Relaxed structures from a DFT study of a Si dangling bond (backed by three Si) near the interface of HfO2/nitrided SiO2 on Si(001)

They can include metastable forms and reference structures, such as a clean host or a free molecule. Learned potentials proposed many of the starting structures, and made any amorphous part.

A periodic cell (H3Hf33N8O122Si124, charge -1), relaxed in r2SCAN:
290
Lattice="10.8885 0 0 0 10.8885 0 0.129 1.8907 38.3862" pbc="T T T"
O 0.246 6.109 0.003
O 2.242 8.232 0.045
Si 6.522 1.255 0.3
Si 1.676 2.23 0.265
Si 7.021 7.471 0.334
Si 9.154 9.765 0.333
Si 9.969 4.983 0.363
Si 4.717 10.555 0.428
Si 3.849 4.443 0.513
Si 1.223 7.162 0.824
Si 2.817 0.563 1.526
Si 5.545 3.152 1.511
Si 0.063 3.263 1.65
Si 8.241 5.957 1.645
Si 5.486 8.687 1.661
Si 8.126 0.416 1.777
Si 10.768 8.747 1.776
Si 2.733 5.863 1.994
Si 6.863 4.543 2.94
Si 4.125 1.887 2.998
Si 9.562 1.867 2.981
Si 1.415 10.106 2.95
Si 9.471 7.327 3.132
Si 4.148 7.35 3.093
Si 1.332 4.499 3.227
Si 6.807 9.947 3.16
Si 0.063 0.537 4.365
Si 5.428 0.496 4.406
Si 8.199 3.219 4.365
Si 5.534 5.939 4.373
Si 2.731 8.719 4.381
Si 2.782 3.175 4.474
Si 10.862 5.951 4.469
Si 8.161 8.642 4.527
Si 6.824 1.861 5.734
Si 1.396 1.835 5.818
Si 4.147 4.598 5.752
Si 9.514 4.569 5.806
Si 1.387 7.333 5.756
Si 4.079 10.042 5.797
Si 9.584 10.045 5.751
Si 6.827 7.268 5.852
Si 8.191 0.501 7.092
Si 0.024 3.221 7.15
Si 5.49 3.228 7.122
Si 2.769 5.963 7.096
Si 0.024 8.676 7.129
Si 2.735 0.484 7.193
Si 8.194 5.924 7.206
Si 5.448 8.668 7.154
Si 9.518 1.844 8.48
Si 4.117 1.886 8.503
Si 1.409 4.611 8.474
Si 6.811 4.573 8.531
Si 4.105 7.292 8.503
Si 9.591 7.302 8.531
Si 1.364 10 8.523
Si 6.845 10.041 8.495
Si 10.869 0.484 9.847
Si 8.195 3.222 9.844
Si 2.723 8.619 9.84
Si 5.484 0.532 9.857
Si 2.761 3.27 9.856
Si 0.096 5.947 9.894
Si 5.475 5.959 9.887
Si 8.189 8.65 9.855
Si 1.331 1.91 11.138
Si 4.066 10.017 11.123
Si 6.813 1.941 11.241
Si 9.595 4.549 11.185
Si 9.553 9.973 11.235
Si 4.09 4.635 11.281
Si 1.486 7.263 11.322
Si 6.878 7.292 11.263
Si 2.68 11.391 12.377
Si 5.434 8.667 12.496
Si 8.195 11.425 12.489
Si 0.055 3.248 12.574
Si 5.456 3.318 12.647
Si 8.293 5.936 12.566
Si 0.078 8.614 12.595
Si 2.844 5.957 12.815
Si 6.746 10.139 13.744
Si 3.949 1.873 13.755
Si 1.432 10.045 13.848
Si 9.556 1.836 13.869
Si 6.868 4.7 14.018
Si 9.73 7.212 14.011
Si 1.391 4.546 14.1
Si 4.315 7.356 14.166
Si 7.727 8.194 14.247
Si 5.115 11.219 14.98
Si 8.366 3.362 15.177
Si 3.007 8.999 15.229
Si 0.217 11.543 15.162
Si 2.438 2.821 15.267
Si 6.416 6.69 15.286
Si 10.639 5.567 15.495
O 9.498 4.426 15.622
O 4.099 10.14 15.676
O 1.295 1.731 15.787
O 5.741 1.192 16.187
O 10.346 10.756 16.384
H 3.146 3.305 16.477
O 7.796 2.77 16.599
O 2.251 8.534 16.617
O 7.119 6.739 16.863
O 10.81 5.843 17.124
Si 6.922 1.551 17.184
O 7.877 11.152 17.38
O 9.102 8.754 17.535
Si 9.292 10.389 17.529
O 4.439 7.825 17.85
O 2.305 6.243 17.885
Si 7.883 7.739 17.913
Si 2.813 7.774 17.936
Si 0.872 5.667 18.411
O 6.099 2.017 18.499
O 6.786 8.79 18.479
O 1.394 4.142 18.827
O 4.21 3.965 18.887
O 9.913 10.959 18.933
Si 5.401 8.255 19.078
O 8.264 6.772 19.226
Si 5.646 3.32 19.301
N 2.378 8.327 19.462
N 6.889 4.37 19.581
Si 2.787 4.207 19.675
O 0.26 6.392 19.75
O 2.668 11.07 19.837
Si 7.03 5.969 20.036
O 5.716 6.92 19.966
O 4.793 9.447 19.974
Si 3.19 9.582 20.234
O 8.362 1.911 20.312
Si 9.54 11.741 20.279
O 2.767 5.483 20.643
O 2.86 2.856 20.677
O 10.944 1.691 20.825
O 5.501 2.716 20.931
O 9.78 4.233 21.067
Hf 1.797 7.286 21.204
Hf 7.729 3.557 21.419
O 9.438 10.615 21.427
Hf 9.752 6.338 21.476
N 7.605 5.733 21.643
O 10.773 8.261 21.597
Hf 1.916 11.581 21.566
Si 4.098 2.756 21.743
Si 10.594 3.023 21.821
N 2.675 9.449 21.873
O 8.324 8.25 21.956
Si 9.591 9.215 22.172
O 0.628 5.882 22.328
O 3.617 1.388 22.489
O 1.076 3.298 22.571
O 9.337 2.508 22.714
O 4.076 3.974 22.81
O 2.981 6.754 22.878
O 5.479 8.178 23.034
Hf 7.124 7.157 23.225
O 7.011 3.434 23.38
Hf 2.144 4.938 23.388
O 1.354 11.326 23.492
O 9.211 6.365 23.656
Hf 3.647 8.544 23.653
O 9.704 9.596 23.751
O 1.441 8.372 24.301
Hf 8.366 2.32 24.518
Hf 5.352 4.142 24.544
Hf 3.073 1.279 24.574
O 4.945 2.124 24.619
O 6.38 5.899 24.747
O 7.107 11.585 24.739
Hf 0.567 10.005 24.933
O 2.046 3.025 25.024
O 1.088 5.641 24.975
O 7.503 8.31 25.047
O 3.588 10.283 25.024
O 3.609 4.932 25.138
O 9.819 11.848 25.061
O 9.911 3.669 25.161
Hf 9.942 5.658 25.326
Hf 8.314 10.11 25.329
O 3.746 7.667 25.508
Hf 0.33 2.3 25.946
Hf 1.947 7.235 25.984
O 1.498 11.511 26.001
O 9.95 9.509 26.287
O 7.72 2.594 26.422
Hf 5.782 1.426 26.461
Hf 6.921 6.871 26.521
O 5.338 3.607 26.609
O 8.49 5.742 26.621
O 3.658 1.628 26.688
O 1.431 9.074 26.749
Hf 3.22 3.793 26.831
O 10.869 6.707 27.034
Hf 3.066 10.402 27.181
O 5.592 8.204 27.319
O 7.698 10.907 27.259
O 5.098 10.646 27.543
O 10.23 1.815 27.614
O 1.4 3.248 27.575
O 2.622 5.949 27.632
O 5.851 5.778 27.909
O 8.107 8.226 27.99
Hf 10.096 8.503 27.978
Hf 8.292 1.829 28.25
O 6.215 1.966 28.413
Hf 6.576 9.563 28.521
Hf 4.394 7.187 28.599
O 3.091 8.804 28.624
O 1.925 11.242 28.653
O 3.88 3.825 28.829
Hf 5.933 3.929 28.793
Hf 0.899 5.747 28.851
Hf 0.726 1.982 29.183
O 7.924 3.616 29.317
O 0.565 7.685 29.346
O 10.316 10.037 29.253
O 10.704 4.092 29.506
O 5.614 8.326 29.823
Hf 1.531 9.607 29.92
O 9.527 1.713 29.968
O 4.627 6.066 30.312
O 7.368 10.496 30.26
O 2.048 5.674 30.36
O 1.989 2.884 30.59
Hf 3.419 4.384 30.788
O 5.522 3.595 30.877
Hf 9.3 3.702 30.886
O 0.847 11.616 30.925
O 8.813 5.601 31.108
O 3.021 9.812 31.149
Hf 9.726 10.926 31.199
O 0.181 9.284 31.634
Hf 5.467 7.476 31.713
Si 6.698 10.674 31.836
N 5.548 11.965 32.047
Si 6.041 2.676 32.14
O 7.726 2.778 32.294
O 0.141 4.121 32.331
Hf 1.183 2.273 32.389
N 5.714 9.39 32.368
Si 8.467 6.4 32.477
O 9.111 7.907 32.504
N 10.117 1.727 32.59
O 6.89 6.493 32.611
O 0.541 6.683 32.593
Hf 3.996 10.477 32.639
N 8.165 10.985 32.644
Si 10.709 8.141 32.708
O 3.078 3.868 32.802
O 3.994 6.958 32.886
Si 8.586 12.488 33.285
Si 10.877 5.36 33.364
O 5.569 3.453 33.486
O 2.596 12.052 33.478
O 9.277 5.586 33.645
O 2.914 9.488 33.977
Si 4.134 3.884 34.067
O 0.306 8.662 34.154
Si 3.963 6.81 34.49
O 1.041 2.53 34.838
O 0.703 5.055 34.785
Si 1.807 8.638 34.771
O 8.276 1.89 34.864
O 4.239 5.266 34.858
Si 2.491 1.755 35.008
O 2.469 7.177 35.001
O 3.674 2.814 35.197
O 5.131 7.699 35.211
Si 0.434 3.79 35.764
O 9.735 3.702 35.966
O 1.585 9.281 36.22
Si 8.673 2.522 36.328
O 2.509 11.672 36.252
O 4.233 9.704 36.615
Si 5.127 8.348 36.695
Si 2.722 10.199 36.879
O 7.384 3.098 37.148
O 1.216 3.724 37.154
O 6.57 8.739 37.3
O 9.551 12.393 37.258
H 9.598 6.358 37.446
H 4.616 12.091 37.397
O 4.441 7.256 37.646
O 2.909 5.264 38.275
O 8.243 10.483 38.255

A periodic cell (H3Hf33N8O122Si124, net moment 1 μB), relaxed in r2SCAN:
290
Lattice="10.8885 0 0 0 10.8885 0 0.129 1.8907 38.3862" pbc="T T T"
O 0.254 6.115 0.005
O 2.259 8.239 0.044
Si 6.531 1.261 0.292
Si 1.683 2.238 0.253
Si 7.029 7.476 0.322
Si 9.164 9.775 0.324
Si 9.975 4.99 0.355
Si 4.724 10.562 0.417
Si 3.86 4.452 0.506
Si 1.235 7.171 0.813
Si 2.827 0.572 1.515
Si 5.555 3.158 1.502
Si 0.072 3.272 1.641
Si 8.25 5.966 1.639
Si 5.496 8.694 1.65
Si 8.135 0.424 1.771
Si 10.78 8.756 1.764
Si 2.741 5.871 1.988
Si 6.872 4.552 2.93
Si 1.426 10.115 2.938
Si 4.134 1.895 2.987
Si 9.572 1.876 2.971
Si 9.483 7.339 3.123
Si 4.157 7.359 3.082
Si 6.817 9.955 3.15
Si 1.339 4.508 3.217
Si 0.075 0.547 4.352
Si 5.439 0.506 4.394
Si 8.21 3.229 4.354
Si 5.543 5.947 4.362
Si 2.742 8.729 4.37
Si 2.792 3.184 4.461
Si 10.874 5.963 4.459
Si 8.173 8.654 4.519
Si 6.835 1.871 5.72
Si 4.155 4.606 5.739
Si 1.401 7.343 5.745
Si 9.599 10.059 5.74
Si 1.406 1.846 5.806
Si 9.525 4.581 5.792
Si 6.835 7.278 5.836
Si 4.091 10.053 5.783
Si 8.204 0.515 7.079
Si 0.035 3.234 7.136
Si 5.496 3.234 7.107
Si 2.78 5.969 7.085
Si 0.039 8.687 7.116
Si 5.457 8.677 7.139
Si 2.749 0.495 7.179
Si 8.203 5.934 7.188
Si 4.126 1.894 8.495
Si 9.532 1.861 8.468
Si 1.419 4.619 8.466
Si 6.82 4.582 8.512
Si 4.116 7.302 8.492
Si 9.602 7.313 8.51
Si 1.38 10.014 8.51
Si 6.857 10.051 8.474
Si 5.499 0.536 9.846
Si 10.888 0.502 9.825
Si 8.2 3.237 9.838
Si 2.732 8.626 9.84
Si 8.204 8.665 9.838
Si 2.768 3.276 9.852
Si 5.466 5.946 9.872
Si 0.103 5.965 9.882
Si 1.345 1.911 11.139
Si 4.098 10.009 11.119
Si 6.821 1.949 11.231
Si 9.597 4.576 11.177
Si 6.869 7.283 11.212
Si 9.578 9.997 11.205
Si 4.091 4.639 11.284
Si 1.483 7.275 11.319
Si 2.701 11.391 12.387
Si 5.425 8.623 12.494
Si 8.223 11.437 12.469
Si 0.051 3.262 12.585
Si 5.457 3.324 12.649
Si 8.277 5.925 12.564
Si 0.078 8.643 12.594
Si 2.843 5.965 12.817
Si 6.761 10.119 13.674
Si 3.957 1.881 13.768
Si 9.555 1.839 13.88
Si 1.442 10.058 13.857
Si 6.864 4.7 14.035
Si 9.673 7.255 13.981
Si 1.379 4.574 14.107
Si 4.305 7.35 14.196
Si 7.834 8.407 14.68
Si 5.156 11.216 14.957
Si 8.363 3.355 15.204
Si 3.022 9.022 15.246
Si 0.212 11.539 15.185
Si 2.43 2.836 15.287
Si 6.441 6.701 15.327
Si 10.608 5.603 15.491
O 9.496 4.437 15.587
O 4.144 10.147 15.665
O 1.287 1.741 15.789
O 5.843 1.202 16.113
O 10.339 10.732 16.386
H 3.142 3.314 16.494
O 7.848 2.766 16.64
O 2.254 8.591 16.625
O 7.149 6.692 16.893
O 10.778 5.871 17.108
Si 6.953 1.544 17.202
O 7.891 11.135 17.408
O 9.122 8.735 17.59
Si 9.308 10.374 17.566
O 2.269 6.275 17.822
O 4.432 7.82 17.832
Si 2.802 7.79 17.936
Si 7.896 7.716 17.959
Si 0.859 5.686 18.398
O 6.073 2.004 18.472
O 6.776 8.766 18.465
O 1.397 4.159 18.78
O 4.204 3.949 18.854
O 9.943 10.962 18.944
Si 5.389 8.236 19.075
Si 5.633 3.306 19.298
O 8.262 6.75 19.258
N 2.369 8.332 19.457
Si 2.785 4.215 19.645
N 6.883 4.349 19.575
O 0.248 6.393 19.737
O 2.676 11.071 19.841
O 5.706 6.896 19.949
O 4.791 9.431 19.967
Si 7.014 5.941 20.054
Si 3.187 9.579 20.236
O 8.35 1.892 20.301
Si 9.538 11.733 20.295
O 2.778 5.519 20.57
O 2.839 2.884 20.665
O 10.936 1.681 20.839
O 5.474 2.703 20.918
O 9.769 4.221 21.073
Hf 1.794 7.27 21.204
Hf 7.723 3.538 21.431
O 9.422 10.593 21.423
Hf 9.74 6.326 21.5
O 10.765 8.245 21.602
Hf 1.902 11.553 21.577
Si 4.07 2.763 21.734
N 7.582 5.709 21.657
Si 10.585 3.016 21.834
N 2.666 9.438 21.87
O 8.319 8.225 21.958
Si 9.581 9.197 22.178
O 0.632 5.862 22.314
O 3.589 1.396 22.482
O 1.065 3.289 22.585
O 9.319 2.494 22.712
O 4.062 3.976 22.804
O 2.971 6.735 22.872
O 5.464 8.162 23.029
Hf 7.107 7.148 23.239
O 6.999 3.415 23.381
Hf 2.131 4.922 23.416
O 1.342 11.31 23.496
O 9.213 6.346 23.652
Hf 3.633 8.528 23.662
O 9.693 9.584 23.754
O 1.434 8.361 24.304
Hf 8.355 2.306 24.528
Hf 5.341 4.131 24.545
Hf 3.064 1.27 24.577
O 4.933 2.114 24.615
O 7.096 11.573 24.745
O 6.372 5.887 24.751
Hf 0.557 9.992 24.941
O 2.036 3.019 25.022
O 1.073 5.637 24.984
O 7.493 8.297 25.047
O 3.579 10.272 25.023
O 3.599 4.923 25.141
O 9.809 11.836 25.064
O 9.902 3.659 25.162
Hf 9.928 5.647 25.338
Hf 8.304 10.099 25.338
O 3.736 7.65 25.506
Hf 0.321 2.29 25.951
Hf 1.936 7.229 25.997
O 1.49 11.503 26.001
O 9.94 9.494 26.291
O 7.711 2.584 26.426
Hf 5.773 1.419 26.463
Hf 6.907 6.862 26.531
O 5.329 3.598 26.607
O 8.475 5.731 26.628
O 3.649 1.62 26.687
Hf 3.213 3.785 26.839
O 1.424 9.068 26.75
O 10.857 6.7 27.041
Hf 3.057 10.396 27.186
O 5.577 8.197 27.324
O 7.691 10.897 27.264
O 5.089 10.64 27.546
O 10.22 1.807 27.616
O 1.393 3.234 27.575
O 2.61 5.94 27.636
O 5.837 5.77 27.912
O 8.091 8.216 27.992
Hf 10.081 8.495 27.988
Hf 8.284 1.819 28.258
O 6.206 1.959 28.415
Hf 6.563 9.557 28.526
Hf 4.383 7.179 28.609
O 3.08 8.796 28.627
O 1.916 11.234 28.655
O 3.873 3.819 28.831
Hf 5.927 3.921 28.797
Hf 0.889 5.744 28.86
Hf 0.718 1.975 29.185
O 7.917 3.608 29.32
O 10.305 10.031 29.258
O 0.553 7.68 29.353
O 10.698 4.085 29.508
O 5.605 8.32 29.828
Hf 1.522 9.601 29.925
O 9.522 1.708 29.971
O 4.625 6.058 30.319
O 7.363 10.491 30.263
O 2.046 5.673 30.363
O 1.983 2.878 30.59
Hf 3.413 4.379 30.791
O 5.515 3.588 30.879
Hf 9.294 3.699 30.889
O 0.841 11.61 30.927
O 8.811 5.599 31.113
O 3.012 9.8 31.154
Hf 9.719 10.921 31.202
O 0.174 9.283 31.641
Hf 5.466 7.47 31.718
Si 6.693 10.669 31.84
N 5.542 11.959 32.049
Si 6.035 2.67 32.142
O 7.719 2.776 32.296
O 0.144 4.119 32.329
Hf 1.178 2.268 32.386
N 5.71 9.385 32.371
Si 8.465 6.395 32.484
O 9.108 7.903 32.517
N 10.111 1.729 32.589
O 6.887 6.487 32.62
O 0.542 6.684 32.596
Hf 3.993 10.472 32.638
N 8.159 10.983 32.649
Si 10.706 8.139 32.716
O 3.073 3.866 32.806
O 3.989 6.957 32.889
Si 8.581 12.488 33.282
Si 10.879 5.358 33.36
O 5.565 3.446 33.49
O 2.592 12.05 33.48
O 9.28 5.579 33.649
O 2.918 9.49 33.991
Si 4.132 3.883 34.068
O 0.308 8.658 34.162
Si 3.963 6.806 34.49
O 1.035 2.525 34.846
O 0.71 5.055 34.782
Si 1.81 8.634 34.775
O 8.276 1.896 34.865
O 4.241 5.263 34.863
Si 2.489 1.754 35.006
O 2.473 7.175 35.013
O 3.668 2.817 35.203
O 5.134 7.695 35.211
Si 0.437 3.793 35.758
O 9.738 3.713 35.972
O 1.594 9.275 36.231
Si 8.678 2.532 36.319
O 2.51 11.676 36.257
O 4.247 9.714 36.618
Si 5.136 8.355 36.685
Si 2.731 10.201 36.872
O 7.391 3.106 37.149
O 1.216 3.732 37.154
O 6.582 8.744 37.293
O 9.556 12.403 37.256
H 9.6 6.366 37.441
H 4.623 12.099 37.387
O 4.456 7.272 37.655
O 2.918 5.273 38.275
O 8.254 10.489 38.26

A periodic cell (H3Hf33N8O122Si124, charge +1), relaxed in r2SCAN:
290
Lattice="10.8885 0 0 0 10.8885 0 0.129 1.8907 38.3862" pbc="T T T"
O 0.261 6.114 0.012
O 2.274 8.239 0.05
Si 1.691 2.24 0.25
Si 6.54 1.264 0.29
Si 7.037 7.476 0.319
Si 9.173 9.779 0.321
Si 9.983 4.991 0.354
Si 4.733 10.565 0.417
Si 3.868 4.455 0.507
Si 1.247 7.173 0.809
Si 2.837 0.575 1.513
Si 5.563 3.159 1.5
Si 0.081 3.274 1.642
Si 8.258 5.969 1.639
Si 5.506 8.697 1.649
Si 8.143 0.426 1.771
Si 10.789 8.759 1.76
Si 2.749 5.872 1.99
Si 6.88 4.554 2.927
Si 1.435 10.117 2.933
Si 4.143 1.898 2.985
Si 9.579 1.879 2.969
Si 9.492 7.343 3.119
Si 4.165 7.363 3.08
Si 1.346 4.51 3.219
Si 6.827 9.957 3.15
Si 0.086 0.551 4.347
Si 5.447 0.508 4.391
Si 8.217 3.232 4.351
Si 5.552 5.95 4.357
Si 2.75 8.732 4.366
Si 2.802 3.187 4.46
Si 10.881 5.967 4.457
Si 8.187 8.658 4.522
Si 6.843 1.873 5.716
Si 4.166 4.609 5.737
Si 1.409 7.346 5.741
Si 9.616 10.066 5.742
Si 1.415 1.849 5.802
Si 9.531 4.584 5.787
Si 6.844 7.279 5.831
Si 4.098 10.056 5.779
Si 8.215 0.521 7.075
Si 0.042 3.238 7.129
Si 5.506 3.237 7.104
Si 2.787 5.972 7.079
Si 0.058 8.694 7.121
Si 5.465 8.679 7.131
Si 2.758 0.499 7.176
Si 8.209 5.936 7.185
Si 4.131 1.901 8.49
Si 9.541 1.868 8.465
Si 1.425 4.622 8.458
Si 6.828 4.584 8.512
Si 4.123 7.305 8.485
Si 9.607 7.32 8.501
Si 1.401 10.022 8.522
Si 6.865 10.053 8.462
Si 5.516 0.544 9.832
Si 10.895 0.511 9.824
Si 8.211 3.243 9.841
Si 2.766 3.277 9.846
Si 8.209 8.671 9.831
Si 5.458 5.938 9.865
Si 0.113 5.979 9.867
Si 2.763 8.631 9.855
Si 1.351 1.913 11.14
Si 4.139 10.026 11.129
Si 6.83 1.943 11.225
Si 9.62 4.588 11.167
Si 6.868 7.279 11.193
Si 9.58 10.003 11.199
Si 4.084 4.636 11.28
Si 1.487 7.283 11.31
Si 2.704 11.388 12.387
Si 8.262 5.909 12.547
Si 5.448 8.611 12.523
Si 8.241 11.445 12.476
Si 0.059 3.273 12.589
Si 5.448 3.304 12.63
Si 0.088 8.66 12.582
Si 2.826 5.962 12.809
Si 6.778 10.17 13.742
Si 3.946 1.883 13.763
Si 9.557 1.86 13.883
Si 1.435 10.073 13.862
Si 6.842 4.673 14.009
Si 9.717 7.237 13.966
Si 1.38 4.581 14.121
Si 4.249 7.364 14.189
Si 7.74 8.256 14.413
Si 5.11 11.231 14.994
Si 8.34 3.356 15.208
Si 0.21 11.562 15.187
Si 2.438 2.848 15.304
Si 6.338 6.649 15.278
Si 2.988 9.034 15.273
Si 10.606 5.579 15.524
O 9.472 4.443 15.57
O 4.122 10.148 15.693
O 1.292 1.753 15.791
O 5.809 1.247 16.109
O 10.328 10.755 16.373
H 3.161 3.319 16.505
O 7.816 2.792 16.642
O 2.219 8.596 16.637
O 7.127 6.796 16.77
O 10.754 5.854 17.126
Si 6.926 1.566 17.209
O 7.863 11.15 17.344
O 9.05 8.757 17.453
Si 9.277 10.391 17.536
O 2.237 6.28 17.803
O 4.405 7.821 17.824
Si 7.85 7.748 17.918
Si 2.776 7.789 17.953
Si 0.848 5.681 18.423
O 6.736 8.791 18.434
O 6.055 1.998 18.483
O 4.199 3.945 18.84
O 1.396 4.154 18.776
O 9.888 10.939 18.93
Si 5.363 8.242 19.072
O 8.223 6.753 19.166
Si 5.625 3.311 19.309
N 2.35 8.327 19.468
Si 2.785 4.213 19.644
N 6.882 4.35 19.555
O 0.23 6.386 19.749
O 2.648 11.066 19.848
O 5.705 6.9 19.927
Si 7.018 5.945 20.03
O 4.768 9.435 19.961
Si 3.164 9.578 20.247
O 8.337 1.883 20.293
Si 9.524 11.724 20.295
O 2.784 5.535 20.538
O 2.842 2.89 20.665
O 10.926 1.672 20.822
O 5.471 2.715 20.921
O 9.77 4.215 21.082
Hf 1.798 7.258 21.231
Hf 7.726 3.542 21.433
O 9.438 10.576 21.414
N 7.589 5.718 21.631
Hf 9.748 6.314 21.555
O 10.773 8.227 21.627
Hf 1.89 11.555 21.594
Si 4.066 2.764 21.742
Si 10.583 3.001 21.833
N 2.659 9.428 21.881
O 8.327 8.215 21.961
Si 9.587 9.188 22.19
O 0.647 5.836 22.328
O 3.586 1.394 22.482
O 1.068 3.261 22.58
O 9.313 2.477 22.703
O 4.06 3.975 22.811
O 2.972 6.715 22.885
O 5.457 8.157 23.021
Hf 7.095 7.152 23.244
O 7.005 3.424 23.376
Hf 2.131 4.895 23.45
O 1.34 11.302 23.504
O 9.215 6.329 23.657
Hf 3.628 8.519 23.678
O 9.694 9.582 23.76
O 1.436 8.353 24.312
Hf 8.356 2.299 24.53
Hf 3.071 1.265 24.585
O 4.939 2.11 24.615
Hf 5.344 4.127 24.557
O 6.371 5.888 24.749
O 7.098 11.57 24.744
O 2.036 3.019 25.012
O 1.072 5.63 25.003
O 7.491 8.295 25.039
Hf 0.558 9.985 24.953
O 3.58 10.264 25.026
O 9.808 11.831 25.069
O 9.906 3.654 25.16
O 3.603 4.918 25.151
Hf 8.302 10.098 25.348
Hf 9.926 5.639 25.357
O 3.736 7.64 25.515
Hf 0.324 2.284 25.953
Hf 1.934 7.224 26.014
O 1.494 11.5 26.005
O 9.94 9.488 26.296
O 7.713 2.584 26.424
Hf 5.777 1.417 26.471
Hf 6.903 6.866 26.537
O 5.333 3.595 26.61
O 8.466 5.724 26.633
O 3.651 1.619 26.687
O 1.423 9.065 26.758
Hf 3.217 3.784 26.854
O 10.852 6.695 27.052
Hf 3.059 10.393 27.197
O 5.575 8.2 27.329
O 7.687 10.899 27.266
O 10.221 1.806 27.617
O 1.398 3.223 27.573
O 2.607 5.935 27.645
O 5.088 10.643 27.558
O 5.834 5.77 27.911
O 8.088 8.216 27.988
Hf 10.079 8.494 27.997
Hf 8.287 1.825 28.262
O 6.21 1.963 28.42
Hf 6.563 9.558 28.535
Hf 4.386 7.178 28.619
O 3.08 8.793 28.633
O 1.918 11.231 28.661
O 3.877 3.818 28.836
Hf 5.934 3.925 28.809
Hf 0.89 5.744 28.876
Hf 0.719 1.974 29.188
O 7.923 3.61 29.327
O 10.303 10.03 29.263
O 0.551 7.681 29.363
O 10.706 4.079 29.515
O 5.607 8.318 29.835
Hf 1.523 9.6 29.936
O 9.523 1.706 29.971
O 4.638 6.05 30.323
O 7.369 10.487 30.271
O 2.055 5.677 30.371
O 1.99 2.876 30.592
Hf 3.417 4.377 30.799
O 5.515 3.583 30.886
Hf 9.302 3.693 30.902
O 0.842 11.609 30.93
O 8.821 5.595 31.121
O 3.013 9.793 31.164
Hf 9.718 10.921 31.204
O 0.173 9.286 31.649
Hf 5.475 7.464 31.724
Si 6.698 10.665 31.849
Si 6.034 2.666 32.148
N 5.545 11.954 32.057
O 7.717 2.776 32.3
O 0.159 4.123 32.331
Hf 1.184 2.268 32.386
N 5.716 9.38 32.379
Si 8.473 6.391 32.492
O 9.112 7.901 32.529
N 10.109 1.745 32.581
O 6.895 6.48 32.628
O 0.55 6.69 32.604
Hf 3.999 10.467 32.644
Si 10.709 8.143 32.726
N 8.165 10.984 32.658
O 3.075 3.861 32.813
O 3.996 6.951 32.893
Si 8.584 12.492 33.281
Si 10.89 5.361 33.363
O 5.566 3.44 33.498
O 2.592 12.046 33.484
O 9.291 5.575 33.656
O 2.929 9.491 34.009
Si 4.133 3.878 34.075
O 0.315 8.663 34.171
Si 3.967 6.8 34.493
O 0.721 5.055 34.786
Si 1.816 8.631 34.782
O 8.285 1.901 34.868
O 1.035 2.52 34.855
O 4.244 5.259 34.871
Si 2.49 1.75 35.009
O 2.478 7.171 35.017
O 3.667 2.813 35.211
O 5.138 7.69 35.216
Si 0.444 3.794 35.758
O 9.745 3.721 35.984
O 1.606 9.264 36.245
Si 8.686 2.537 36.317
O 2.511 11.673 36.264
O 4.262 9.72 36.625
Si 5.144 8.358 36.684
Si 2.742 10.2 36.872
O 7.398 3.108 37.154
O 1.221 3.735 37.159
O 6.592 8.742 37.295
O 9.562 12.407 37.258
H 9.605 6.363 37.444
H 4.628 12.101 37.389
O 4.464 7.284 37.667
O 2.927 5.275 38.282
O 8.263 10.49 38.268
